Relaxed structures from a DFT study of interstitial H in amorphous In-Ga-Zn oxide (In:Ga:Zn = 3:1:1)

They can include metastable forms and reference structures, such as a clean host or a free molecule. Learned potentials proposed many of the starting structures, and made any amorphous part.

A periodic cell (Ga14HIn42O98Zn14, charge +1), relaxed in HSE06:
169
Lattice="12.9995 0 0 0 12.9995 0 0 0 12.9995" pbc="T T T"
O 2.431 2.413 0.134
O 12.539 2.302 0.221
O 5.003 5.694 0.199
In 0.82 3.999 0.367
In 1.698 11.298 0.434
In 9.011 4.634 0.649
O 9.787 2.668 0.691
O 8.7 9.484 0.747
O 8.952 12.455 0.653
O 8.131 6.769 0.809
In 12.723 8.864 0.832
Zn 3.814 1.185 0.889
O 3.616 10.312 1.038
In 5.569 3.891 1.083
O 11.39 10.773 1.105
Ga 5.249 11.238 1.137
Zn 7.02 8.541 1.305
O 2.428 4.81 1.378
O 0.241 6.897 1.395
O 10.939 7.9 1.573
O 3.078 7.687 1.843
O 4.854 12.86 1.785
O 0.995 12.976 1.765
In 11.408 2.405 1.935
O 7.407 4.133 1.95
Zn 4.776 6.647 2.035
O 0.909 10.152 2.025
O 12.493 4.394 2.079
Ga 1.786 6.342 2.125
O 6.459 10.315 2.133
O 4.492 2.492 2.26
Ga 11.607 6.198 2.277
O 9.947 5.312 2.399
In 10.03 9.689 2.438
Ga 9.053 12.992 2.364
O 10.838 0.464 2.615
In 12.332 11.904 2.639
O 6.343 7.459 2.839
O 7.71 1.107 2.944
In 8.282 6.502 2.971
In 2.738 9.599 3.019
O 4.767 5.049 3.061
In 3.074 3.83 3.223
In 5.548 0.964 3.457
O 9.028 11.398 3.463
In 7.968 3.111 3.58
In 1.822 0.457 3.696
O 9.154 8.281 3.719
O 1.508 2.572 3.781
O 1.594 5.579 3.805
O 11.238 2.883 3.935
O 11.615 10.291 3.954
In 7.108 10.818 4.042
O 11.812 6.653 4.064
O 2.425 11.424 4.088
In 0.01 3.998 4.168
O 7.65 5.17 4.536
Zn 5.859 8.199 4.544
O 1.496 8.717 4.525
O 4.266 9.398 4.49
O 3.683 0.845 4.621
O 5.821 12.248 4.626
O 0.091 12.637 4.59
O 6.151 2.743 4.691
In 5.55 4.953 4.989
In 0.566 6.904 5.113
Zn 10.339 11.287 5.085
In 10.667 8.064 5.196
Ga 10.52 1.877 5.274
In 0.672 10.506 5.325
O 8.817 2.536 5.37
O 3.603 4.076 5.457
O 6.929 9.451 5.503
In 4.005 11.648 5.472
O 5.134 6.884 5.834
O 10.25 0.093 5.873
O 0.064 4.809 6.105
Zn 8.796 4.974 6.111
In 3.284 8.412 6.066
In 3.324 2.14 6.231
Ga 6.987 2.293 6.295
O 9.888 9.789 6.275
O 9.386 6.889 6.354
O 11.91 2.164 6.461
O 12.371 8.053 6.502
O 2.035 6.88 6.578
O 2.479 10.301 6.611
In 12.798 0.278 6.661
O 1.887 0.69 6.748
Zn 8.209 8.733 6.672
O 12.438 11.219 6.868
O 7.366 0.66 7.06
O 7.334 3.908 7.192
Ga 11.948 3.879 7.248
In 2.752 5.054 7.218
Ga 9.107 0.192 7.329
O 5.177 2.132 7.257
O 10.157 4.265 7.32
O 4.54 11.881 7.49
O 2.364 3.147 8.031
In 5.644 7.062 7.979
O 4.643 5.284 8.07
In 10.938 10.405 8.075
In 0.182 7.204 8.203
O 7.54 7.658 8.164
O 3.985 8.412 8.205
In 5.614 0.41 8.371
Zn 5.645 3.745 8.421
In 9.642 6.842 8.401
O 9.347 11.763 8.45
In 3.269 10.525 8.524
O 9.589 1.429 8.657
O 12.781 0.606 8.796
In 1.959 1.096 8.793
In 8.787 3.362 8.775
O 1.684 5.89 8.929
O 12.432 3.661 9.012
O 9.851 8.875 8.975
O 11.544 6.469 9.216
O 1.127 8.68 9.324
O 2.014 11.994 9.404
Zn 11.482 1.838 9.492
Zn 2.7 7.541 9.532
O 8.979 5.268 9.567
O 6.824 2.886 9.663
O 4.001 0.974 9.8
In 1.357 4.087 9.915
Zn 0.167 12.043 9.93
O 6.724 12.596 9.906
O 6.777 9.685 9.98
O 11.864 10.685 9.994
Ga 8.592 9.413 10.134
In 8.836 12.858 10.206
O 5.906 6.38 10.479
O 4.214 10.686 10.469
O 1.537 2.032 10.638
In 11.324 4.917 10.635
O 10.402 3.014 10.701
Ga 5.964 11.148 10.688
O 3.428 4.355 10.775
Zn 12.994 9.162 10.765
Zn 3.32 12.362 10.818
Zn 6.188 8.224 11.026
In 7.868 5.865 11.149
O 8.333 7.923 11.24
O 10.675 0.273 11.302
In 3.588 2.398 11.315
O 3.392 7.283 11.294
O 9.019 10.893 11.283
Ga 4.393 5.737 11.437
Ga 6.919 2.568 11.459
O 8.224 1.331 11.59
O 0.231 4.781 11.556
In 11.147 11.284 12.03
O 0.204 12.106 12.033
Ga 9.952 1.823 12.08
O 10.06 5.745 12.133
O 11.521 8.955 12.059
O 7.468 4.173 12.222
O 1.365 9.384 12.401
O 5.353 2.419 12.462
O 6.294 11.18 12.54
In 0.945 0.999 12.561
O 2.871 12.838 12.58
In 9.798 7.782 12.794
In 3.255 8.581 12.845
O 5.517 8.254 12.892
H 5.502 7.263 12.987
Ga 8.106 11.054 12.985

A periodic cell (Ga14HIn42O98Zn14, charge +1), relaxed in r2SCAN:
169
Lattice="12.9995 0 0 0 12.9995 0 0 0 12.9995" pbc="T T T"
O 5.376 8.418 0.041
O 12.49 2.34 0.131
O 5.02 5.555 0.133
O 2.433 2.414 0.165
In 0.854 4.005 0.351
In 1.675 11.316 0.429
O 8.57 9.413 0.491
In 9.052 4.727 0.617
O 9.741 2.673 0.67
O 8.171 6.776 0.818
Zn 3.784 1.153 0.937
In 12.663 8.879 0.877
O 8.882 12.065 1.044
In 5.606 3.857 1.102
O 3.57 10.413 1.104
O 11.337 10.738 1.127
Zn 6.936 8.524 1.228
Ga 5.262 11.237 1.167
O 2.44 4.884 1.333
O 0.211 6.926 1.412
O 10.846 7.777 1.527
O 0.938 0.006 1.727
Zn 4.848 6.684 1.762
O 4.855 12.863 1.848
In 11.399 2.411 1.89
O 3.08 7.742 1.87
O 7.421 4.248 1.975
O 12.497 4.377 2.037
Ga 1.801 6.411 2.107
O 0.841 10.198 2.05
Ga 11.614 6.091 2.235
In 9.59 10.175 2.187
O 6.524 10.363 2.176
O 4.495 2.498 2.272
H 10.217 7.964 2.316
Ga 8.994 0.113 2.514
O 9.918 5.272 2.494
O 10.807 0.477 2.601
In 12.323 11.876 2.659
O 6.322 7.485 2.799
In 8.197 6.487 2.94
O 7.654 1.24 2.951
O 4.763 5.15 3.033
In 2.721 9.64 3.004
In 3.087 3.89 3.163
O 9.289 8.406 3.378
In 5.518 1.017 3.513
O 1.501 2.591 3.629
In 7.956 3.236 3.619
In 1.771 0.498 3.672
O 8.972 11.559 3.707
O 1.572 5.601 3.775
O 11.28 2.905 3.901
O 11.789 6.7 4.004
In 0.056 3.993 4.148
O 11.68 10.269 4.085
In 7.006 10.894 4.143
O 2.317 11.459 4.1
Zn 5.779 8.257 4.436
O 1.508 8.702 4.507
O 4.275 9.571 4.488
O 3.639 0.868 4.622
O 7.56 5.261 4.601
O 0.012 12.729 4.573
O 6.146 2.805 4.755
O 5.784 12.352 4.776
In 5.434 5.049 5.037
In 10.721 8.268 5
In 0.526 6.91 5.09
Zn 10.402 11.33 5.168
Ga 10.569 1.93 5.251
In 0.607 10.508 5.307
O 8.876 2.637 5.38
O 3.509 4.057 5.377
O 6.962 9.367 5.445
In 3.895 11.683 5.5
O 5.01 7.046 5.785
O 10.315 0.168 5.87
In 3.271 8.455 6.014
O 0.232 4.799 6.109
Zn 8.802 4.991 6.069
O 9.405 6.955 6.177
In 3.343 2.142 6.252
Ga 7.022 2.32 6.326
O 9.853 9.795 6.257
O 11.954 2.226 6.449
O 12.278 7.986 6.548
Zn 8.258 8.591 6.528
O 1.988 6.935 6.583
O 2.363 10.283 6.619
In 12.766 0.279 6.666
O 1.891 0.654 6.738
O 12.361 11.217 6.873
O 7.397 0.665 7.05
In 2.692 5.046 7.129
Ga 9.153 0.233 7.309
O 5.22 2.119 7.31
O 7.482 3.885 7.263
Ga 12.089 3.899 7.256
O 10.326 4.506 7.265
O 4.442 11.784 7.522
O 4.78 5.174 7.63
O 2.371 3.134 8.003
In 5.526 7.077 7.994
In 10.168 6.677 8.101
O 7.466 7.679 8.114
In 10.879 10.324 8.107
In 0.431 7.334 8.17
O 3.923 8.404 8.21
In 5.596 0.285 8.302
Zn 5.688 3.734 8.423
O 9.386 11.788 8.393
O 9.634 1.478 8.628
In 3.074 10.437 8.585
O 12.776 0.611 8.794
In 1.97 1.073 8.792
In 8.977 3.446 8.773
O 1.861 5.91 8.933
O 9.86 8.664 8.9
O 12.484 3.657 9.029
O 11.869 6.511 9.25
O 1.312 8.836 9.354
O 9.234 5.386 9.533
O 1.97 12.01 9.46
Zn 11.513 1.824 9.553
Zn 2.804 7.549 9.635
Ga 8.184 8.65 9.565
O 4.037 0.937 9.785
O 6.947 3.382 9.829
O 6.723 12.483 9.837
In 1.439 4.09 9.894
Zn 0.115 12.047 9.928
O 11.881 10.619 9.971
O 6.678 9.491 10.133
In 8.85 12.816 10.17
O 5.696 6.405 10.305
O 4.148 10.629 10.488
O 1.558 2.017 10.64
Ga 5.923 11.05 10.65
O 10.394 3.094 10.658
O 3.529 4.268 10.656
In 11.426 4.985 10.685
In 7.585 5.552 10.742
Zn 0.069 9.179 10.808
Zn 3.349 12.342 10.826
O 8.178 7.57 11.106
O 10.743 0.365 11.253
In 3.614 2.336 11.344
O 9.077 11.065 11.323
O 3.211 7.167 11.425
Zn 6.173 8.074 11.397
Ga 6.962 2.576 11.513
O 0.356 4.809 11.533
Ga 4.306 5.702 11.467
O 8.242 1.309 11.565
Ga 9.989 1.889 12.034
In 11.111 11.243 11.975
O 0.155 12.086 12.027
O 11.523 8.927 12.069
O 7.529 4.184 12.266
O 10.408 5.749 12.332
O 1.355 9.397 12.428
In 0.913 1.004 12.541
O 5.399 2.356 12.475
O 6.217 11.31 12.508
In 9.72 7.74 12.608
O 2.859 12.872 12.567
Ga 8.018 11.072 12.816
In 3.304 8.642 12.855

A periodic cell (Ga14HIn42O98Zn14, charge +1), relaxed in HSE06:
169
Lattice="12.9995 0 0 0 12.9995 0 0 0 12.9995" pbc="T T T"
O 2.456 2.399 0.136
O 4.996 5.532 0.141
O 5.362 8.399 0.069
O 12.546 2.312 0.18
In 0.856 3.986 0.353
In 1.667 11.303 0.448
O 8.566 9.41 0.494
O 9.782 2.705 0.638
In 9.044 4.739 0.62
O 8.176 6.779 0.84
Zn 3.79 1.146 0.92
In 12.661 8.873 0.879
In 5.594 3.843 1.094
O 3.56 10.396 1.13
O 11.34 10.745 1.135
O 8.861 12.045 1.067
Ga 5.249 11.227 1.169
Zn 6.927 8.531 1.253
O 2.413 4.857 1.355
O 0.209 6.926 1.416
O 10.852 7.774 1.519
Zn 4.861 6.684 1.756
O 4.862 12.863 1.831
O 0.953 12.977 1.756
In 11.395 2.398 1.882
O 7.418 4.192 1.942
O 3.063 7.723 1.891
O 12.493 4.375 2.041
Ga 1.786 6.391 2.117
O 0.836 10.176 2.054
Ga 11.617 6.09 2.246
In 9.596 10.176 2.174
O 6.506 10.357 2.181
O 4.495 2.493 2.269
H 10.242 7.971 2.308
Ga 8.997 0.098 2.524
O 9.914 5.282 2.49
O 10.806 0.465 2.582
In 12.326 11.875 2.668
O 6.33 7.471 2.824
In 8.219 6.511 2.948
O 7.655 1.218 2.96
O 4.753 5.139 3.017
In 2.687 9.616 3.026
In 3.095 3.882 3.17
O 9.314 8.417 3.373
In 5.511 1.003 3.499
In 7.93 3.22 3.601
In 1.776 0.488 3.687
O 1.537 2.583 3.658
O 8.981 11.539 3.703
O 1.56 5.593 3.783
O 11.323 2.854 3.891
O 11.79 6.742 3.994
In 0.072 3.966 4.127
O 11.709 10.291 4.101
In 7.024 10.89 4.126
O 2.318 11.447 4.109
Zn 5.759 8.255 4.458
O 4.235 9.535 4.505
O 3.642 0.857 4.63
O 7.556 5.252 4.568
O 1.474 8.697 4.551
O 0.027 12.733 4.589
O 6.144 2.789 4.738
O 5.774 12.324 4.727
In 5.443 5.065 4.985
In 10.717 8.262 5.013
In 0.507 6.876 5.112
Ga 10.563 1.924 5.243
Zn 10.413 11.33 5.172
O 8.88 2.649 5.344
In 0.612 10.531 5.314
O 3.55 4.071 5.397
O 6.973 9.37 5.417
In 3.912 11.663 5.474
O 4.997 7.018 5.798
O 10.281 0.169 5.859
In 3.23 8.444 6.029
O 0.185 4.776 6.065
Zn 8.792 4.994 6.056
In 3.349 2.15 6.245
O 9.381 6.96 6.179
Ga 7.023 2.315 6.304
O 9.876 9.791 6.261
O 11.92 2.202 6.469
Zn 8.257 8.616 6.54
O 1.978 6.904 6.589
O 12.226 7.876 6.587
O 2.37 10.292 6.623
In 12.779 0.284 6.674
O 1.884 0.695 6.747
O 12.359 11.225 6.882
O 7.393 0.667 7.033
O 7.481 3.873 7.237
Ga 12.079 3.888 7.239
In 2.744 5.055 7.166
Ga 9.146 0.247 7.311
O 5.221 2.117 7.301
O 10.324 4.509 7.254
O 4.462 11.811 7.483
O 4.77 5.209 7.732
O 2.388 3.148 8
In 5.507 7.102 7.996
In 10.198 6.682 8.074
O 7.415 7.743 8.115
In 10.868 10.342 8.119
In 0.419 7.298 8.191
O 3.905 8.421 8.207
In 5.601 0.296 8.296
Zn 5.708 3.731 8.4
O 9.394 11.812 8.401
O 9.616 1.497 8.622
In 3.123 10.482 8.554
O 12.787 0.612 8.791
In 1.972 1.087 8.79
In 8.975 3.465 8.752
O 1.855 5.906 8.944
O 9.846 8.667 8.869
O 12.494 3.658 9.007
O 11.853 6.497 9.272
O 1.261 8.803 9.36
O 1.981 12.016 9.437
Zn 11.511 1.834 9.528
O 9.198 5.41 9.476
Ga 8.185 8.636 9.572
Zn 2.776 7.574 9.651
O 4.039 0.953 9.781
O 6.964 3.392 9.815
O 6.738 12.501 9.82
In 1.428 4.09 9.892
Zn 0.126 12.041 9.917
O 11.872 10.63 9.979
O 6.727 9.513 10.2
In 8.859 12.832 10.176
O 5.713 6.416 10.337
O 4.184 10.679 10.428
O 1.568 2.017 10.632
O 10.396 3.12 10.634
Ga 5.949 11.073 10.647
O 3.499 4.289 10.682
In 11.424 4.99 10.694
In 7.599 5.564 10.726
Zn 0.047 9.17 10.818
Zn 3.342 12.358 10.818
O 8.194 7.566 11.112
O 10.744 0.392 11.244
In 3.623 2.36 11.323
O 3.24 7.197 11.429
Zn 6.179 8.079 11.422
O 9.096 11.111 11.351
Ga 6.975 2.605 11.499
O 0.34 4.771 11.539
Ga 4.311 5.715 11.468
O 8.244 1.33 11.553
Ga 9.982 1.916 12.005
In 11.122 11.261 11.981
O 0.156 12.088 12.036
O 11.513 8.938 12.087
O 7.555 4.206 12.239
O 10.377 5.755 12.311
O 5.407 2.381 12.446
O 1.358 9.392 12.448
In 0.94 0.992 12.528
O 6.216 11.309 12.512
In 9.715 7.739 12.619
O 2.843 12.838 12.571
Ga 8.015 11.068 12.822
In 3.288 8.62 12.9

A periodic cell (Ga14HIn42O98Zn14, charge -1), relaxed in r2SCAN:
169
Lattice="12.9995 0 0 0 12.9995 0 0 0 12.9995" pbc="T T T"
Ga 8.087 11.093 -0.001
O 4.922 5.587 0.134
O 5.372 8.77 0.104
O 12.471 2.32 0.188
O 2.402 2.387 0.202
In 0.791 4.018 0.36
In 1.692 11.301 0.418
In 8.982 4.7 0.563
O 8.696 9.471 0.636
O 9.71 2.67 0.711
O 8.996 12.473 0.651
O 8.187 6.812 0.81
In 12.738 8.867 0.873
Zn 3.75 1.099 0.955
In 5.528 3.859 1.086
O 3.543 10.434 1.137
O 11.358 10.792 1.113
Ga 5.273 11.175 1.143
Zn 6.982 8.528 1.194
O 2.401 4.835 1.366
O 0.234 6.908 1.434
O 10.933 7.931 1.61
O 0.982 12.992 1.719
O 4.864 12.824 1.821
In 11.36 2.491 1.941
O 7.377 4.188 1.904
Zn 4.859 6.653 1.855
O 3.093 7.701 1.877
O 0.878 10.19 2.038
O 12.464 4.423 2.067
Ga 1.804 6.375 2.142
O 6.603 10.406 2.137
O 4.477 2.455 2.26
Ga 11.545 6.184 2.256
Ga 9.043 0.064 2.354
O 9.885 5.281 2.446
In 9.964 9.716 2.388
O 10.83 0.53 2.623
In 12.312 11.937 2.627
O 6.334 7.51 2.792
O 7.716 1.193 2.947
In 8.242 6.527 2.967
In 2.762 9.663 3.012
O 4.735 5.103 3.057
In 3.053 3.813 3.16
In 5.581 0.967 3.471
O 9.052 11.461 3.455
O 1.408 2.569 3.603
In 7.936 3.236 3.601
In 1.798 0.489 3.683
O 9.096 8.341 3.712
O 1.559 5.616 3.82
O 11.217 2.983 3.954
O 11.648 10.306 3.966
O 11.75 6.639 4.082
In 7.152 10.816 4.112
O 2.36 11.463 4.125
In 0.019 4.046 4.173
Zn 5.904 8.287 4.482
O 1.539 8.741 4.493
O 4.328 9.556 4.469
O 3.687 0.84 4.604
O 7.568 5.248 4.594
O 0.034 12.716 4.566
O 6.119 2.803 4.726
O 5.881 12.286 4.694
Zn 10.363 11.376 5.03
In 5.384 4.995 5.092
In 0.526 6.99 5.072
In 10.622 8.143 5.184
Ga 10.508 1.968 5.28
O 3.379 3.977 5.31
In 0.652 10.524 5.308
O 8.799 2.604 5.386
In 4.016 11.67 5.478
O 6.966 9.44 5.604
O 5.04 7.06 5.72
O 10.299 0.168 5.86
In 3.325 8.43 6.013
O 0.182 4.83 6.17
Zn 8.742 5.107 6.167
O 9.877 9.899 6.188
In 3.371 2.107 6.253
Ga 6.973 2.38 6.34
O 9.398 6.989 6.441
O 11.921 2.249 6.457
O 12.369 8.164 6.496
In 12.769 0.33 6.639
O 1.977 6.95 6.575
O 2.485 10.294 6.607
O 1.879 0.685 6.733
Zn 8.218 8.739 6.855
O 12.492 11.263 6.889
O 7.392 0.728 7.067
In 2.546 4.998 7.053
Ga 9.137 0.272 7.311
O 5.192 2.179 7.285
Ga 11.953 3.947 7.267
O 7.392 3.971 7.271
O 10.178 4.383 7.318
O 4.699 5.082 7.337
O 4.519 11.945 7.52
In 5.557 6.922 7.914
In 10.922 10.437 8.003
O 2.341 3.134 8.05
In 0.262 7.273 8.176
O 4.013 8.387 8.177
O 7.469 7.429 8.251
In 5.654 0.476 8.42
O 9.399 11.847 8.414
Zn 5.67 3.891 8.531
In 9.682 6.875 8.528
In 3.267 10.508 8.522
O 9.662 1.487 8.644
O 9.547 9.022 8.683
O 12.772 0.611 8.794
In 1.963 1.074 8.799
In 8.827 3.385 8.8
O 1.776 5.91 8.915
O 12.43 3.719 9.026
O 11.629 6.595 9.275
O 1.244 8.717 9.354
O 2.002 11.975 9.42
Zn 11.529 1.866 9.528
Zn 2.79 7.532 9.531
O 6.817 2.716 9.595
O 9.134 5.226 9.719
O 4.003 0.963 9.824
O 6.777 12.473 9.837
In 1.371 4.082 9.9
O 5.666 5.596 9.873
O 11.852 10.621 9.935
Zn 0.137 12.006 9.885
Ga 8.586 9.343 10.203
O 6.754 9.502 10.236
In 8.859 12.862 10.195
O 4.229 10.661 10.463
O 1.508 1.997 10.657
In 11.337 4.965 10.707
Ga 5.989 11.097 10.719
O 10.486 2.997 10.752
O 3.31 4.314 10.839
In 7.567 5.988 10.829
Zn 0.054 9.154 10.768
Zn 3.34 12.335 10.815
O 8.934 7.695 10.919
O 3.829 7.411 11.162
O 10.701 0.256 11.31
Ga 4.458 5.628 11.348
Zn 5.78 8.256 11.298
O 9.016 10.885 11.265
In 3.567 2.352 11.382
Ga 6.962 2.607 11.422
O 0.3 4.827 11.538
O 8.251 1.336 11.579
H 6.529 6.963 11.922
O 7.561 4.251 12.039
In 11.136 11.249 12.02
O 0.199 12.064 11.998
Ga 9.985 1.816 12.112
O 11.609 8.993 12.068
O 5.397 2.443 12.429
O 1.434 9.333 12.405
O 10.521 5.693 12.488
O 6.305 11.392 12.542
In 0.892 0.996 12.562
O 2.867 12.862 12.552
In 9.882 7.71 12.767
In 3.325 8.601 12.901

A periodic cell (Ga14HIn42O98Zn14, charge -1), relaxed in HSE06:
169
Lattice="12.9995 0 0 0 12.9995 0 0 0 12.9995" pbc="T T T"
Ga 8.088 11.085 0.015
O 4.906 5.567 0.132
O 5.355 8.752 0.111
O 12.528 2.303 0.234
O 2.436 2.383 0.166
In 0.795 4.009 0.363
In 1.687 11.294 0.432
In 8.992 4.703 0.58
O 9.75 2.69 0.687
O 8.698 9.473 0.669
O 8.957 12.482 0.666
O 8.192 6.806 0.829
Zn 3.788 1.113 0.92
In 12.737 8.864 0.87
In 5.55 3.851 1.055
O 11.354 10.807 1.116
Ga 5.26 11.177 1.143
Zn 6.974 8.533 1.207
O 3.536 10.426 1.155
O 2.385 4.819 1.381
O 0.234 6.912 1.432
O 10.943 7.935 1.602
O 0.983 12.975 1.736
O 4.872 12.833 1.806
In 11.365 2.491 1.94
O 7.383 4.153 1.893
Zn 4.86 6.643 1.859
O 3.082 7.69 1.882
O 0.876 10.172 2.032
O 12.464 4.427 2.067
Ga 1.794 6.363 2.141
O 6.577 10.405 2.141
O 4.503 2.472 2.245
Ga 11.552 6.193 2.268
Ga 9.036 0.058 2.363
O 9.89 5.296 2.448
In 9.99 9.71 2.406
O 10.82 0.535 2.612
In 12.298 11.96 2.623
O 6.342 7.502 2.799
O 7.705 1.182 2.958
In 8.252 6.534 2.976
In 2.736 9.654 3.02
O 4.732 5.111 3.078
In 3.081 3.812 3.161
In 5.57 0.968 3.458
O 9.051 11.45 3.456
O 1.445 2.576 3.599
In 7.893 3.224 3.603
In 1.797 0.493 3.677
O 9.148 8.315 3.72
O 1.553 5.621 3.82
O 11.274 2.942 3.955
O 11.659 10.354 3.952
O 11.766 6.657 4.082
In 7.146 10.848 4.086
O 2.355 11.466 4.121
In 0.047 4.036 4.154
Zn 5.876 8.303 4.475
O 1.511 8.758 4.52
O 4.29 9.55 4.475
O 3.677 0.844 4.595
O 7.557 5.244 4.582
O 0.05 12.734 4.574
O 6.107 2.792 4.729
O 5.859 12.287 4.667
In 5.383 5.024 5.095
In 0.533 6.98 5.083
Zn 10.358 11.353 5.05
In 10.62 8.086 5.222
Ga 10.507 1.954 5.269
O 3.396 3.979 5.32
In 0.656 10.558 5.293
O 8.805 2.613 5.355
O 6.984 9.46 5.544
In 4.013 11.666 5.451
O 5.031 7.081 5.73
O 10.257 0.162 5.847
In 3.3 8.437 6.027
O 0.167 4.798 6.145
In 3.384 2.11 6.246
Zn 8.747 5.076 6.157
O 9.902 9.859 6.21
Ga 6.966 2.374 6.334
O 11.894 2.208 6.479
O 9.387 6.956 6.465
O 12.353 8.075 6.519
In 12.793 0.328 6.644
O 1.995 6.925 6.561
O 2.495 10.312 6.609
O 1.889 0.712 6.744
Zn 8.208 8.749 6.819
O 12.469 11.264 6.865
O 7.393 0.733 7.068
In 2.575 4.997 7.063
Ga 11.953 3.923 7.25
Ga 9.136 0.279 7.318
O 5.191 2.171 7.287
O 7.395 3.955 7.256
O 10.178 4.339 7.312
O 4.721 5.109 7.335
O 4.546 11.959 7.478
In 5.551 6.955 7.912
In 10.922 10.446 8.024
O 2.36 3.143 8.051
In 0.225 7.216 8.198
O 7.447 7.505 8.215
O 3.997 8.404 8.182
In 5.658 0.471 8.41
O 9.406 11.856 8.42
Zn 5.688 3.911 8.521
In 9.646 6.892 8.547
In 3.318 10.555 8.493
O 9.647 1.488 8.656
O 9.588 9.021 8.735
O 12.789 0.611 8.791
In 1.971 1.086 8.797
In 8.825 3.39 8.783
O 1.765 5.897 8.902
O 12.445 3.714 9.007
O 11.587 6.553 9.281
O 1.174 8.656 9.364
O 2.017 11.981 9.398
Zn 11.531 1.881 9.491
Zn 2.762 7.551 9.533
O 6.832 2.758 9.601
O 9.077 5.235 9.694
O 4.009 0.971 9.817
O 6.785 12.487 9.832
In 1.369 4.08 9.894
O 5.67 5.636 9.877
O 11.86 10.641 9.945
Zn 0.156 12.018 9.897
Ga 8.588 9.341 10.223
In 8.866 12.856 10.203
O 6.761 9.511 10.255
O 4.255 10.702 10.422
O 1.522 1.997 10.649
O 10.503 3.003 10.745
In 11.336 4.959 10.713
Ga 6.009 11.111 10.721
O 3.315 4.327 10.818
Zn 0.03 9.151 10.779
Zn 3.334 12.347 10.811
In 7.561 5.973 10.869
O 8.9 7.695 10.951
O 3.803 7.418 11.172
O 10.685 0.247 11.327
In 3.577 2.375 11.35
Ga 4.451 5.646 11.342
Zn 5.771 8.263 11.303
O 9.017 10.885 11.283
Ga 6.971 2.612 11.417
O 0.294 4.794 11.539
O 8.255 1.345 11.564
H 6.51 6.948 11.94
In 11.145 11.255 12.028
O 0.205 12.076 12.009
Ga 9.98 1.824 12.093
O 7.56 4.246 12.066
O 11.596 9.005 12.086
O 5.398 2.442 12.407
O 1.439 9.335 12.418
O 10.485 5.699 12.461
O 6.306 11.374 12.548
In 0.926 0.992 12.563
O 2.86 12.835 12.558
In 9.87 7.71 12.783
In 3.315 8.594 12.924
